Relaxed crystal structures

MnGa (P4/mmm), relaxed in revTPSS:
{"group": "P4/mmm", "cell": {"a": 2.67, "c": 3.611}, "sites": [["Mn", "1a", 0, 0, 0], ["Ga", "1d", 0.5, 0.5, 0.5]]}
